Relaxed point defects in Sr6ScAlB6O18 (R-3)

Each is one defect in a periodic cell, named by the atoms that it adds and removes. Nearby atoms may have rearranged, and its site needn't be the most stable one. Unless it was free, the lattice is the bulk crystal's, which may come from another functional.

One interstitial Al atom (Al5B24O72Sc4Sr24, charge +3), loosely relaxed in r2SCAN:
129
Lattice="-6.0199 -10.4267 0 6.0199 -10.4267 0 0 -6.9512 12.0021" pbc="T T T"
Sr -3.076 -12.941 0.133
Sr 0.563 -16.981 0.216
Sr 2.352 -11.898 0.289
O -1.211 -15.095 0.48
O 1.498 -14.343 0.508
O -0.539 -12.457 0.463
B -1.978 -6.333 0.835
B 1.444 -5.587 0.833
B 0.434 -8.853 1.037
O 0.63 -19.268 1.244
O -5.043 -11.755 1.297
O 4.331 -10.663 1.303
O -3.162 -6.827 1.269
O 1.586 -4.311 1.29
Al -0.068 -13.998 1.473
O -3.057 -10.468 1.543
O 4.309 -13.017 1.749
O 1.379 -9.67 1.671
O 1.612 -6.663 1.715
O -1.187 -5.546 1.693
O -1.419 -18.129 1.762
O -0.546 -8.552 2.022
B -0.351 -18.899 2.139
B -4.202 -10.989 2.083
B 4.57 -11.742 2.155
O 0.366 -15.487 2.53
O 1.011 -12.737 2.501
Sr -1.135 -11.32 2.512
O -1.65 -13.613 2.566
Sr -2.364 -15.992 2.754
Sr 2.868 -14.81 2.773
Sc -0.051 -6.576 2.974
Sr -3.666 -8.306 3.209
Sr 3.44 -9.335 3.348
Sr 0.591 -3.001 3.293
Al 0.484 -9.407 3.367
O -0.196 -19.25 3.48
O 4.906 -11.473 3.481
O -4.386 -10.905 3.456
B 1.264 -12.318 3.779
B 0.456 -15.829 3.863
B -1.961 -13.471 3.929
O 1.231 -10.916 4.039
O 1.248 -8.089 4.148
O 1.507 -16.586 4.309
O -1.608 -7.21 4.269
O -3.159 -13.903 4.38
O 0.609 -5.279 4.363
Al 0.121 -20.844 4.532
O -1.018 -9.523 4.479
O -0.553 -15.443 4.734
O 4.541 -14.613 4.741
O 1.649 -13.208 4.744
O -1.146 -12.647 4.699
O -2.773 -17.49 4.828
B -1.266 -8.259 5.08
B 2.019 -7.489 5.181
B -0.465 -4.966 5.211
O 0.428 -22.412 5.546
O -1.43 -20.367 5.524
O 1.33 -19.772 5.522
Sr -0.446 -17.731 5.842
Sr 3.762 -12.478 5.803
Sr -3.071 -11.562 5.864
Sc 0.029 -13.875 6.041
Sr 3.085 -16.394 6.304
Sr -3.638 -15.35 6.364
O -1.175 -8.123 6.43
O 1.509 -7.436 6.438
Sr 0.586 -10.036 6.494
O -0.421 -5.407 6.507
B -1.845 -20.255 6.843
B 0.477 -22.794 6.882
B 1.514 -19.528 6.876
O 2.952 -10.324 7.218
O 1.67 -18.247 7.329
O 1.072 -15.221 7.294
O -4.528 -13.173 7.313
O -1.626 -14.162 7.351
O 0.588 -12.329 7.359
Al -0.031 -6.956 7.521
O -0.576 -22.457 7.723
O 1.673 -20.608 7.736
O -1.057 -19.547 7.737
O -1.656 -16.526 7.754
O 3.098 -14.041 7.756
O -1.448 -11.147 7.765
B -1.423 -15.253 8.2
B 1.894 -14.53 8.186
B -0.461 -11.991 8.212
O 4.437 -16.975 8.533
O -4.879 -16.29 8.503
O 0.362 -8.5 8.51
Sr -3.071 -18.413 8.733
Sr -0.577 -24.76 8.753
Sr 3.609 -19.426 8.817
Sc 0.001 -20.871 9.027
Sr 0.566 -17.018 9.292
Sr -2.946 -12.864 9.314
Sr 2.381 -11.938 9.252
O -1.119 -15.042 9.535
O 1.53 -14.439 9.524
O -0.403 -12.37 9.528
B -4.581 -16.055 9.83
B 0.423 -8.9 9.831
B 4.087 -16.807 9.861
O 1.411 -9.759 10.225
O 1.068 -22.169 10.326
O -1.689 -21.17 10.298
O 0.566 -19.297 10.346
O 2.885 -17.264 10.335
O -4.351 -14.778 10.268
Al 0.004 -13.91 10.529
O -1.677 -23.533 10.692
O -1.489 -18.111 10.715
O -4.382 -17.139 10.679
O 4.928 -16.068 10.693
O -0.6 -8.54 10.701
O 3.094 -20.964 10.776
B -1.486 -22.258 11.145
B -0.518 -18.966 11.149
B 1.878 -21.433 11.186
O 1.189 -12.814 11.516
O -1.531 -13.484 11.559
Sr -2.432 -15.908 11.667
O 0.373 -15.503 11.732
Sr 2.971 -14.925 11.748
Sr -0.607 -10.823 11.746
Sc 5.985 -17.367 11.964

One interstitial Al atom (Al5B24O72Sc4Sr24, charge +2, atomic moments summing to 0.5 μB), loosely relaxed in r2SCAN:
129
Lattice="-6.0199 -10.4267 0 6.0199 -10.4267 0 0 -6.9512 12.0021" pbc="T T T"
Sr -3.102 -12.927 0.121
Sr 0.581 -16.956 0.217
Sr 2.292 -11.836 0.36
O -1.2 -15.084 0.492
O 1.498 -14.308 0.516
O -0.583 -12.433 0.511
B -1.95 -6.319 0.838
B 1.446 -5.546 0.825
B 0.494 -8.798 0.99
O 0.588 -19.239 1.23
O -5.061 -11.749 1.29
O 4.347 -10.67 1.3
O -3.146 -6.798 1.261
O 1.591 -4.264 1.266
Al -0.062 -13.969 1.518
O -3.183 -10.304 1.484
O 1.549 -9.499 1.57
O 1.624 -6.605 1.712
O -1.159 -5.549 1.705
O -1.436 -18.107 1.779
O 4.314 -13.019 1.763
O -0.503 -8.509 1.94
B -0.371 -18.881 2.143
B -4.25 -10.935 2.055
B 4.585 -11.742 2.158
O 0.411 -15.507 2.53
O 1.02 -12.717 2.526
O -1.575 -13.714 2.641
Sr -1.448 -11.33 2.632
Sr -2.377 -16.019 2.775
Sr 2.891 -14.808 2.782
Sc -0.048 -6.675 2.974
Al 0.495 -9.615 3.245
Sr -3.652 -8.304 3.199
Sr 0.603 -3.021 3.28
O -4.376 -10.899 3.445
Sr 3.413 -9.351 3.353
O -0.203 -19.243 3.483
O 4.932 -11.474 3.482
B 1.33 -12.338 3.801
B 0.468 -15.846 3.865
B -1.933 -13.546 3.981
O 1.501 -10.966 4.132
O 1.181 -8.227 4.148
O 1.513 -16.602 4.328
O -1.624 -7.233 4.282
O -3.161 -13.945 4.39
O 0.597 -5.314 4.351
Al 0.132 -20.847 4.529
O -1.128 -9.573 4.522
O -0.556 -15.48 4.731
O 4.55 -14.604 4.746
O 1.642 -13.301 4.745
O -2.832 -17.548 4.782
O -1.156 -12.701 4.771
B -1.302 -8.302 5.09
B 1.956 -7.553 5.139
B -0.466 -4.98 5.2
O 0.44 -22.408 5.547
O -1.406 -20.368 5.543
O 1.327 -19.774 5.533
Sr -0.475 -17.75 5.83
Sr 3.732 -12.452 5.77
Sr -3.057 -11.551 5.866
Sc 0.036 -13.896 6.043
Sr 3.098 -16.404 6.294
Sr -3.653 -15.39 6.348
Sr 0.594 -10.027 6.442
O -1.19 -8.127 6.446
O 1.472 -7.456 6.41
O -0.421 -5.411 6.504
B 0.474 -22.791 6.882
B -1.827 -20.255 6.859
B 1.513 -19.528 6.886
O 2.967 -10.313 7.234
O 1.661 -18.246 7.336
O 1.088 -15.238 7.306
O -1.642 -14.175 7.343
O -4.54 -13.182 7.32
O 0.589 -12.323 7.345
Al -0.043 -6.965 7.506
O -0.576 -22.443 7.724
O 3.107 -14.031 7.734
O 1.678 -20.604 7.752
O -1.043 -19.536 7.751
O -1.658 -16.536 7.756
O -1.45 -11.142 7.766
B -1.429 -15.257 8.193
B 1.909 -14.523 8.179
B -0.455 -11.982 8.203
O 4.43 -16.972 8.529
O -4.876 -16.296 8.486
O 0.362 -8.508 8.494
Sr -3.076 -18.409 8.724
Sr -0.579 -24.768 8.75
Sr 3.626 -19.41 8.816
Sc -0.002 -20.862 9.047
Sr 2.381 -11.929 9.244
Sr 0.564 -17.001 9.305
Sr -2.944 -12.872 9.314
O -1.115 -15.034 9.524
O 1.549 -14.407 9.513
O -0.398 -12.362 9.519
B -4.576 -16.05 9.813
B 0.424 -8.898 9.816
B 4.077 -16.805 9.856
O -4.354 -14.767 10.243
O 1.417 -9.753 10.207
O 1.08 -22.151 10.333
O -1.695 -21.161 10.308
O 2.879 -17.271 10.331
O 0.553 -19.289 10.391
Al 0.021 -13.902 10.525
O -1.659 -23.52 10.699
O -1.507 -18.114 10.728
O -4.372 -17.128 10.666
O 4.914 -16.062 10.686
O -0.593 -8.536 10.689
O 3.097 -20.943 10.781
B -1.478 -22.245 11.16
B 1.88 -21.405 11.198
B -0.536 -18.957 11.195
O -1.52 -13.451 11.549
O 1.192 -12.779 11.505
Sr -2.389 -15.888 11.646
O 0.386 -15.474 11.669
Sr 2.961 -14.919 11.769
Sr -0.604 -10.806 11.762
Sc 5.989 -17.353 11.954

One interstitial B atom (Al4B25O72Sc4Sr24, charge +3), loosely relaxed in r2SCAN:
129
Lattice="-6.0199 -10.4267 0 6.0199 -10.4267 0 0 -6.9512 12.0021" pbc="T T T"
Sr 0.579 -16.976 0.256
Sr 2.393 -11.933 0.265
Sr -2.884 -12.925 0.362
O -1.162 -15.025 0.491
O 1.572 -14.432 0.466
O -0.305 -12.423 0.495
B 0.459 -8.884 0.825
B -1.888 -6.338 0.838
B 1.481 -5.592 0.846
O 4.382 -10.744 1.235
O 1.435 -9.754 1.236
O 0.587 -19.29 1.295
O -4.939 -11.748 1.266
O -3.089 -6.825 1.281
O 1.69 -4.316 1.295
Al 0.042 -13.967 1.503
O -1.457 -18.104 1.703
O 4.388 -13.089 1.701
O -2.914 -10.56 1.729
O -0.575 -8.539 1.702
O 1.677 -6.677 1.7
O -1.05 -5.633 1.7
B -0.462 -18.925 2.148
B 4.577 -11.804 2.122
B -4.133 -11.019 2.146
O 0.379 -15.508 2.515
O 1.212 -12.867 2.491
O -1.492 -13.446 2.557
Sr -0.577 -10.903 2.558
Sr -2.355 -15.923 2.74
Sr 2.943 -14.979 2.716
Sc -0.007 -6.942 2.957
Sr 3.072 -9.454 3.167
Sr 0.572 -3.082 3.229
Sr -3.672 -8.399 3.267
O -0.43 -19.313 3.477
O 4.818 -11.533 3.459
O -4.52 -10.892 3.468
B 0.444 -15.85 3.845
B 1.491 -12.614 3.809
B -1.866 -13.274 3.874
O 1.724 -11.329 4.215
O 1.433 -16.675 4.303
O -3.081 -13.725 4.316
O 1.09 -8.315 4.274
O -1.652 -7.186 4.313
O 0.637 -5.395 4.291
Al -0.043 -20.861 4.465
O -0.598 -15.468 4.699
O 4.596 -14.641 4.671
O 1.666 -13.669 4.703
O -1.047 -12.509 4.73
O -1.809 -9.531 4.705
O -2.914 -17.481 4.771
B 1.943 -7.624 5.054
B -0.426 -5.032 5.107
B -1.485 -8.27 5.155
O 0.285 -22.397 5.519
O -1.743 -20.416 5.543
O 1.051 -19.753 5.527
Sr -0.519 -17.724 5.747
Sr 3.692 -12.543 5.669
Sr -3.207 -11.488 5.711
Sr 0.145 -10.442 5.818
Sc 0.01 -13.941 6.007
Sr 3.049 -16.31 6.219
Sr -3.637 -15.285 6.243
O -0.364 -5.388 6.448
O -1.08 -8.093 6.475
O 1.555 -7.615 6.506
B 0.367 -22.769 6.849
B -2.009 -20.05 6.793
B 1.413 -19.505 6.836
O 1.649 -18.227 7.264
O 1.077 -15.209 7.293
O -1.659 -14.179 7.291
O -4.635 -13.158 7.27
O 0.638 -12.318 7.291
O 2.558 -9.678 7.253
B 1.647 -8.679 7.365
Al -0.119 -6.835 7.485
O -0.677 -22.418 7.712
O 1.624 -20.584 7.692
O -1.191 -19.553 7.732
O -1.625 -16.533 7.729
O 3.126 -14.027 7.695
O -1.439 -11.166 7.689
B 1.916 -14.481 8.139
B -0.41 -11.955 8.149
B -1.43 -15.244 8.162
O 0.693 -8.553 8.366
O 4.462 -16.982 8.522
O -4.869 -16.318 8.484
Sr 3.581 -19.435 8.738
Sr -0.568 -24.692 8.765
Sc 0.01 -20.891 9.022
Sr -2.672 -18.199 9.17
Sr -2.913 -12.867 9.237
Sr 0.685 -16.895 9.318
Sr 2.398 -11.943 9.313
O -1.15 -14.997 9.488
O 1.566 -14.351 9.47
O -0.335 -12.309 9.476
B -4.569 -16.018 9.814
B 0.656 -8.949 9.819
B 4.138 -16.831 9.866
O -4.38 -14.731 10.214
O 1.686 -9.676 10.233
O 1.09 -22.169 10.264
O -1.656 -21.108 10.31
O 0.584 -19.263 10.263
O 2.951 -17.319 10.316
Al 0.016 -13.879 10.509
O -0.451 -8.577 10.489
O -1.661 -23.472 10.707
O 3.125 -20.975 10.702
O -4.311 -17.07 10.698
O 4.979 -16.098 10.687
O -1.258 -17.906 10.94
B 1.925 -21.469 11.141
B -1.448 -22.198 11.161
B -0.345 -18.888 11.221
O 0.42 -15.402 11.524
O -1.532 -13.402 11.511
O 1.195 -12.764 11.512
Sr -0.565 -10.84 11.736
Sr -2.392 -15.827 11.82
Sr 2.965 -14.943 11.751
Sc -5.983 -17.374 12

One interstitial B atom (Al4B25O72Sc4Sr24, charge +2, atomic moments summing to 0.6 μB), loosely relaxed in r2SCAN:
129
Lattice="-6.0199 -10.4267 0 6.0199 -10.4267 0 0 -6.9512 12.0021" pbc="T T T"
Sr 0.576 -16.974 0.238
Sr -2.9 -12.919 0.323
Sr 2.393 -11.922 0.256
O -1.16 -15.033 0.473
O 1.571 -14.42 0.463
O -0.337 -12.41 0.483
B 0.458 -8.882 0.825
B -1.878 -6.338 0.839
B 1.473 -5.601 0.849
O 1.441 -9.746 1.231
O 0.583 -19.279 1.311
O -4.945 -11.747 1.27
O 4.369 -10.727 1.254
O -3.082 -6.824 1.279
O 1.679 -4.326 1.305
Al 0.027 -13.966 1.483
O -1.469 -18.104 1.709
O 4.379 -13.073 1.724
O -2.921 -10.557 1.73
O -0.575 -8.542 1.704
O 1.675 -6.69 1.698
O -1.047 -5.634 1.707
B 4.559 -11.784 2.143
B -4.142 -11.017 2.149
B -0.469 -18.918 2.156
O 0.384 -15.509 2.504
O -1.515 -13.467 2.534
O 1.187 -12.868 2.474
Sr -0.592 -10.918 2.532
Sr -2.369 -15.93 2.733
Sr 2.955 -14.967 2.732
Sc 0.007 -6.95 2.98
Sr 3.051 -9.424 3.187
Sr 0.553 -3.066 3.231
Sr -3.683 -8.399 3.272
O -0.44 -19.296 3.491
O 4.803 -11.507 3.479
O -4.532 -10.885 3.47
B 0.444 -15.852 3.836
B 1.495 -12.61 3.784
B -1.892 -13.3 3.851
O 1.743 -11.325 4.175
O 1.445 -16.661 4.297
O -3.106 -13.748 4.295
O 1.069 -8.308 4.312
O -1.653 -7.173 4.312
O 0.63 -5.373 4.27
Al -0.055 -20.843 4.49
O -0.603 -15.48 4.685
O 4.595 -14.636 4.727
O 1.667 -13.658 4.686
O -1.069 -12.544 4.701
O -1.869 -9.506 4.7
O -2.938 -17.487 4.761
B 1.935 -7.648 5.13
B -0.412 -5.034 5.125
B -1.499 -8.26 5.161
O 0.28 -22.388 5.523
O 1.06 -19.746 5.532
O -1.719 -20.38 5.605
Sr -0.531 -17.742 5.746
Sr 3.669 -12.493 5.678
Sr -3.219 -11.487 5.71
Sr 0.089 -10.479 5.729
Sc 0.014 -13.951 5.994
Sr 3.083 -16.323 6.245
Sr -3.636 -15.318 6.251
O -1.082 -8.092 6.474
O -0.312 -5.431 6.451
O 1.646 -7.65 6.566
B 1.433 -19.5 6.841
B 0.363 -22.766 6.852
B -1.958 -20.039 6.89
O 1.688 -18.222 7.258
O 1.089 -15.208 7.282
O -1.66 -14.167 7.276
O -4.64 -13.162 7.262
O 0.63 -12.33 7.266
B 1.514 -8.95 7.274
O 2.726 -9.719 7.462
Al -0.025 -6.895 7.501
O -0.671 -22.409 7.72
O 1.658 -20.582 7.692
O -1.051 -19.493 7.744
O -1.599 -16.515 7.701
O 3.135 -14.027 7.693
O -1.455 -11.187 7.673
B -1.423 -15.231 8.144
B 1.921 -14.477 8.135
B -0.412 -11.958 8.126
O 4.522 -16.989 8.524
O -4.827 -16.276 8.501
O 0.705 -8.512 8.457
Sr 3.637 -19.437 8.711
Sr -0.557 -24.712 8.759
Sc 0.028 -20.863 9.019
Sr -2.794 -18.17 9.029
Sr -2.918 -12.865 9.226
Sr 0.655 -16.922 9.281
Sr 2.386 -11.902 9.285
O -1.15 -14.985 9.473
O 1.563 -14.343 9.462
O -0.331 -12.302 9.461
B -4.555 -15.992 9.837
B 0.626 -8.929 9.841
B 4.156 -16.828 9.854
O -4.369 -14.707 10.246
O 1.102 -22.164 10.264
O -1.65 -21.112 10.295
O 0.613 -19.258 10.287
O 2.952 -17.299 10.284
O 1.594 -9.727 10.308
Al 0.019 -13.875 10.495
O -0.478 -8.539 10.543
O -1.661 -23.479 10.691
O 3.136 -20.971 10.705
O -4.317 -17.049 10.72
O 4.975 -16.083 10.693
O -1.313 -17.961 10.862
B -1.448 -22.204 11.142
B 1.932 -21.463 11.138
B -0.37 -18.894 11.194
O 0.404 -15.412 11.518
O -1.523 -13.403 11.511
O 1.189 -12.772 11.515
Sr 2.961 -14.93 11.728
Sr -0.548 -10.825 11.741
Sr -2.372 -15.852 11.787
Sc -5.992 -17.373 11.997

O in place of one Sr atom (Al4B24O73Sc4Sr23, charge -2), relaxed in r2SCAN:
128
Lattice="-6.0199 -10.4267 0 6.0199 -10.4267 0 0 -6.9512 12.0021" pbc="T T T"
Sc -5.984 -10.441 0.023
Sr -2.875 -12.9 0.293
Sr 2.363 -11.865 0.285
Sr 0.513 -16.928 0.356
O -1.09 -14.93 0.396
O 1.566 -14.34 0.475
O -0.317 -12.281 0.457
B 1.509 -5.45 0.701
B 0.481 -8.846 0.841
B -1.861 -6.361 0.898
O 1.561 -4.231 1.213
O 0.73 -19.324 1.306
O -4.879 -11.731 1.291
O 4.395 -10.739 1.295
O 1.507 -9.652 1.255
O -3.086 -6.817 1.31
O 1.695 -6.687 1.37
Al -0.018 -13.894 1.519
O -1.383 -18.281 1.557
O 4.344 -13.084 1.728
O -2.852 -10.524 1.728
O -0.523 -8.486 1.731
O -1.041 -5.639 1.755
B -0.38 -18.997 2.1
B 4.577 -11.805 2.164
B -4.068 -10.993 2.15
O 0.423 -15.389 2.538
O -1.513 -13.315 2.474
O 1.2 -12.758 2.512
Sr -0.527 -10.814 2.744
Sr 2.928 -14.943 2.771
O 2.147 -6.709 2.759
Sc 0.118 -6.907 3.092
Sr 3.103 -9.176 3.238
Sr 0.635 -3.087 3.248
Sr -3.625 -8.387 3.272
O -0.344 -19.324 3.449
O 4.911 -11.575 3.478
O -4.443 -10.856 3.471
B 0.392 -15.826 3.835
B -1.886 -13.276 3.791
B 1.49 -12.507 3.84
O 1.401 -16.683 4.258
O -3.127 -13.59 4.253
O 1.693 -11.228 4.274
O -1.643 -7.218 4.314
O 0.549 -5.292 4.403
Al 0.025 -20.865 4.482
O 0.998 -8.326 4.489
O 1.701 -13.584 4.705
O -1.019 -12.598 4.689
O -1.657 -9.582 4.726
O -0.583 -15.457 4.756
O 4.503 -14.595 4.773
O -2.86 -17.798 5.001
B -1.441 -8.299 5.167
B -0.498 -4.957 5.237
B 1.883 -7.662 5.335
O 0.415 -22.421 5.512
O -1.487 -20.433 5.522
O 1.193 -19.742 5.514
Sr -0.534 -17.802 5.684
Sr 3.679 -12.42 5.727
Sr -3.064 -11.475 5.715
Sr -3.423 -15.41 5.924
Sc 0.02 -13.894 5.962
Sr 3.064 -16.352 6.238
Sr 0.531 -10.041 6.284
O -1.196 -8.065 6.508
O 1.476 -7.351 6.607
O -0.478 -5.367 6.551
B 0.48 -22.814 6.832
B -1.887 -20.248 6.825
B 1.476 -19.495 6.841
O 2.907 -10.271 7.249
O 1.664 -18.214 7.285
O 1.106 -15.202 7.279
O -1.659 -14.173 7.273
O -4.543 -13.219 7.259
O 0.594 -12.316 7.313
Al -0.04 -6.923 7.543
O -0.553 -22.441 7.697
O 1.687 -20.57 7.701
O -1.071 -19.528 7.696
O -1.63 -16.532 7.701
O 3.122 -13.98 7.73
O -1.464 -11.147 7.698
B -1.464 -15.246 8.134
B 1.913 -14.468 8.139
B -0.466 -11.97 8.145
O 4.43 -16.948 8.543
O -4.923 -16.254 8.595
O 0.333 -8.527 8.555
Sr -0.542 -24.733 8.729
Sr 3.657 -19.415 8.749
Sr -3.096 -18.381 8.726
Sc 0.007 -20.837 8.978
Sr 0.568 -16.939 9.243
Sr -2.965 -12.89 9.236
Sr 2.378 -11.857 9.222
O -1.192 -14.995 9.471
O 1.532 -14.349 9.462
O -0.435 -12.35 9.468
B 4.115 -16.808 9.873
B -4.579 -16.01 9.899
B 0.447 -8.906 9.874
O -1.672 -21.116 10.222
O 1.076 -22.143 10.285
O 0.603 -19.245 10.256
O 2.899 -17.248 10.322
O -4.368 -14.726 10.339
O 1.475 -9.705 10.284
Al -0.007 -13.887 10.481
O -1.629 -23.466 10.692
O 3.117 -20.969 10.701
O -1.432 -18.062 10.702
O -4.318 -17.094 10.738
O 4.976 -16.105 10.707
O -0.579 -8.555 10.751
B -1.416 -22.172 11.108
B 1.906 -21.431 11.15
B -0.417 -18.874 11.133
O 1.19 -12.701 11.405
O 0.381 -15.431 11.511
O -1.504 -13.435 11.563
Sr 3.012 -14.931 11.698
Sr -0.618 -10.844 11.749
Sr -2.368 -15.902 11.78

O in place of one Sr atom (Al4B24O73Sc4Sr23, charge -1, atomic moments summing to 0.9 μB), loosely relaxed in r2SCAN:
128
Lattice="-6.0199 -10.4267 0 6.0199 -10.4267 0 0 -6.9512 12.0021" pbc="T T T"
Sc -5.972 -10.447 0.014
Sr 0.504 -16.928 0.341
Sr -2.877 -12.875 0.294
Sr 2.359 -11.88 0.28
O -1.11 -14.935 0.401
O 1.557 -14.345 0.478
O -0.326 -12.286 0.467
B 1.545 -5.397 0.709
B 0.502 -8.847 0.847
B -1.862 -6.365 0.891
O 0.703 -19.309 1.29
O -4.879 -11.728 1.291
O 4.391 -10.751 1.276
O 1.513 -9.666 1.255
O -3.079 -6.818 1.311
O 2.003 -6.632 1.346
O 1.544 -4.209 1.259
Al -0.032 -13.901 1.523
O -1.423 -18.286 1.572
O 4.359 -13.094 1.73
O -2.861 -10.507 1.732
O -0.482 -8.45 1.749
O -1.028 -5.66 1.765
B -0.404 -18.993 2.094
B 4.577 -11.81 2.155
B -4.072 -10.991 2.154
O 0.414 -15.394 2.538
O -1.53 -13.324 2.484
O 1.191 -12.759 2.521
Sr -0.545 -10.834 2.741
O 2.098 -6.833 2.692
Sr 2.906 -14.918 2.757
Sr 3.127 -9.275 3.241
Sc -0.087 -6.908 3.161
Sr -3.684 -8.396 3.273
Sr 0.62 -3.056 3.275
O -0.343 -19.315 3.445
O 4.884 -11.56 3.477
O -4.452 -10.864 3.476
B 0.39 -15.817 3.841
B -1.9 -13.291 3.803
B 1.479 -12.505 3.849
O 1.401 -16.672 4.267
O -3.135 -13.614 4.279
O 1.673 -11.22 4.28
O -1.712 -7.239 4.345
O 1.02 -8.262 4.399
O 0.539 -5.32 4.377
Al 0.016 -20.859 4.485
O 1.699 -13.576 4.716
O -1.032 -12.601 4.694
O -1.658 -9.598 4.73
O -0.578 -15.444 4.762
O 4.51 -14.6 4.78
O -2.879 -17.698 4.919
B -1.481 -8.333 5.198
B -0.491 -4.96 5.235
B 1.884 -7.614 5.278
O 0.401 -22.413 5.512
O -1.505 -20.409 5.515
O 1.182 -19.74 5.513
Sr -0.539 -17.78 5.691
Sr 3.668 -12.413 5.733
Sr -3.064 -11.488 5.716
Sr -3.486 -15.356 6.03
Sc 0.009 -13.886 5.97
Sr 3.055 -16.328 6.261
Sr 0.549 -10.046 6.278
O -1.182 -8.082 6.512
O -0.441 -5.374 6.543
O 1.488 -7.393 6.564
B 0.47 -22.804 6.834
B -1.887 -20.242 6.829
B 1.469 -19.493 6.84
O 1.666 -18.211 7.278
O 1.093 -15.196 7.297
O -1.661 -14.165 7.294
O -4.549 -13.209 7.258
O 0.604 -12.306 7.317
O 2.911 -10.27 7.256
Al -0.019 -6.937 7.542
O -0.561 -22.438 7.699
O 1.683 -20.569 7.698
O -1.067 -19.524 7.695
O -1.639 -16.526 7.709
O 3.124 -14 7.732
O -1.456 -11.146 7.712
B -1.459 -15.244 8.148
B 1.91 -14.467 8.151
B -0.453 -11.965 8.154
O 4.455 -16.957 8.518
O 0.368 -8.527 8.543
O -4.879 -16.262 8.557
Sr -0.525 -24.725 8.73
Sr 3.65 -19.413 8.746
Sr -3.075 -18.398 8.746
Sc 0.007 -20.836 8.983
Sr 0.569 -16.959 9.238
Sr -2.96 -12.883 9.245
Sr 2.39 -11.856 9.217
O -1.172 -15.002 9.485
O 1.538 -14.336 9.476
O -0.414 -12.343 9.48
B 4.138 -16.83 9.847
B -4.56 -16.014 9.873
B 0.457 -8.91 9.865
O -1.673 -21.111 10.227
O 1.075 -22.145 10.284
O 0.604 -19.248 10.267
O 2.92 -17.265 10.298
O -4.358 -14.732 10.315
O 1.474 -9.717 10.288
Al 0.001 -13.885 10.484
O -1.631 -23.465 10.685
O 3.115 -20.973 10.708
O -1.427 -18.057 10.712
O -4.313 -17.097 10.719
O 4.999 -16.123 10.678
O -0.577 -8.555 10.731
B -1.422 -22.173 11.108
B -0.417 -18.876 11.143
B 1.902 -21.436 11.153
O 1.2 -12.7 11.45
O 0.407 -15.413 11.525
Sr 3.042 -14.998 11.629
O -1.497 -13.428 11.564
Sr -0.615 -10.831 11.75
Sr -2.376 -15.908 11.768

O in place of one Sr atom (Al4B24O73Sc4Sr23, charge +1, atomic moments summing to 0.9 μB), loosely relaxed in r2SCAN:
128
Lattice="-6.0199 -10.4267 0 6.0199 -10.4267 0 0 -6.9512 12.0021" pbc="T T T"
Sr 0.613 -16.836 0.236
Sr 2.37 -11.879 0.241
Sr -2.892 -12.86 0.279
O -1.105 -14.929 0.396
O 1.569 -14.341 0.47
O -0.336 -12.292 0.471
B 0.483 -8.889 0.844
B 1.761 -5.501 0.824
B -1.869 -6.375 0.888
O 0.409 -19.129 1.256
O -4.932 -11.698 1.28
O 4.345 -10.674 1.3
O 1.499 -9.689 1.27
O -3.087 -6.84 1.301
O 1.706 -4.281 1.304
Al -0.021 -13.894 1.502
O -1.543 -17.956 1.552
O 2.25 -6.725 1.628
O 4.382 -13.042 1.709
O -2.929 -10.455 1.726
O -0.499 -8.464 1.734
O -1.05 -5.658 1.766
B 4.565 -11.76 2.148
B -4.133 -10.958 2.142
B -0.532 -18.845 2.18
O -2.546 -17.159 2.399
O 0.401 -15.406 2.523
O -1.532 -13.336 2.497
O 1.178 -12.771 2.529
Sr 2.922 -14.888 2.743
Sr -0.578 -10.831 2.735
Sc -0.1 -6.937 3.117
Sr 3.014 -9.464 3.33
Sr -3.693 -8.366 3.256
Sr 0.597 -3.065 3.254
O -4.54 -10.781 3.448
O -0.539 -19.189 3.467
O 4.843 -11.513 3.478
B 0.392 -15.812 3.83
B -1.901 -13.31 3.815
B 1.446 -12.537 3.865
O 1.398 -16.664 4.251
O -3.142 -13.624 4.276
O 1.604 -11.251 4.316
O 1.05 -8.238 4.3
O -1.706 -7.248 4.317
O 0.577 -5.368 4.308
Al -0.029 -20.856 4.52
O 4.562 -14.612 4.731
O 1.691 -13.608 4.718
O -1.051 -12.626 4.707
O -1.68 -9.604 4.722
O -0.569 -15.443 4.752
O -2.891 -17.687 4.938
B -1.491 -8.338 5.185
B 1.862 -7.609 5.237
B -0.451 -4.994 5.179
O 0.391 -22.413 5.503
O -1.551 -20.432 5.525
O 1.116 -19.709 5.488
Sr -0.577 -17.757 5.737
Sr -3.084 -11.459 5.747
Sr 3.663 -12.456 5.775
Sc 0.015 -13.896 6.016
Sr -3.56 -15.371 6.106
Sr 3.072 -16.325 6.261
Sr 0.539 -10.04 6.314
O -1.194 -8.085 6.497
O 1.453 -7.446 6.53
O -0.393 -5.394 6.493
B 0.465 -22.805 6.826
B -1.913 -20.255 6.845
B 1.443 -19.475 6.813
O -4.545 -13.202 7.244
O 1.654 -18.198 7.251
O 1.085 -15.209 7.305
O -1.669 -14.171 7.291
O 0.611 -12.321 7.341
O 2.892 -10.286 7.282
Al -0.026 -6.951 7.537
O -0.564 -22.447 7.695
O 1.671 -20.557 7.66
O -1.081 -19.53 7.693
O -1.675 -16.527 7.722
O 3.122 -14.025 7.746
O -1.445 -11.173 7.76
B -1.475 -15.244 8.153
B 1.903 -14.484 8.161
B -0.423 -11.97 8.203
O 4.455 -16.947 8.498
O -4.872 -16.285 8.552
O 0.347 -8.534 8.561
Sr -0.534 -24.739 8.725
Sr 3.64 -19.425 8.754
Sr -3.102 -18.418 8.752
Sc 0.008 -20.839 8.971
Sr 0.543 -16.985 9.217
Sr -2.931 -12.866 9.242
Sr 2.385 -11.863 9.231
O -1.181 -14.993 9.483
O 1.526 -14.345 9.487
O -0.336 -12.331 9.54
B 4.111 -16.822 9.82
B -4.568 -16.013 9.869
B 0.434 -8.919 9.882
O -1.677 -21.118 10.226
O 1.105 -22.125 10.27
O 0.597 -19.262 10.271
O 2.891 -17.269 10.254
O -4.36 -14.724 10.288
O 1.444 -9.735 10.315
Al -0.004 -13.917 10.51
O -1.64 -23.468 10.7
O 3.153 -20.966 10.721
O -1.452 -18.091 10.71
O -4.353 -17.074 10.75
O 4.944 -16.104 10.673
O -0.597 -8.552 10.75
B -1.433 -22.172 11.107
B 1.933 -21.414 11.142
B -0.428 -18.894 11.141
O 0.365 -15.494 11.512
Sr 2.908 -15 11.527
O -1.488 -13.44 11.568
Sr -2.345 -15.914 11.729
O 1.265 -12.909 11.651
Sr -0.545 -10.875 11.774
Sc 5.999 -17.392 11.977
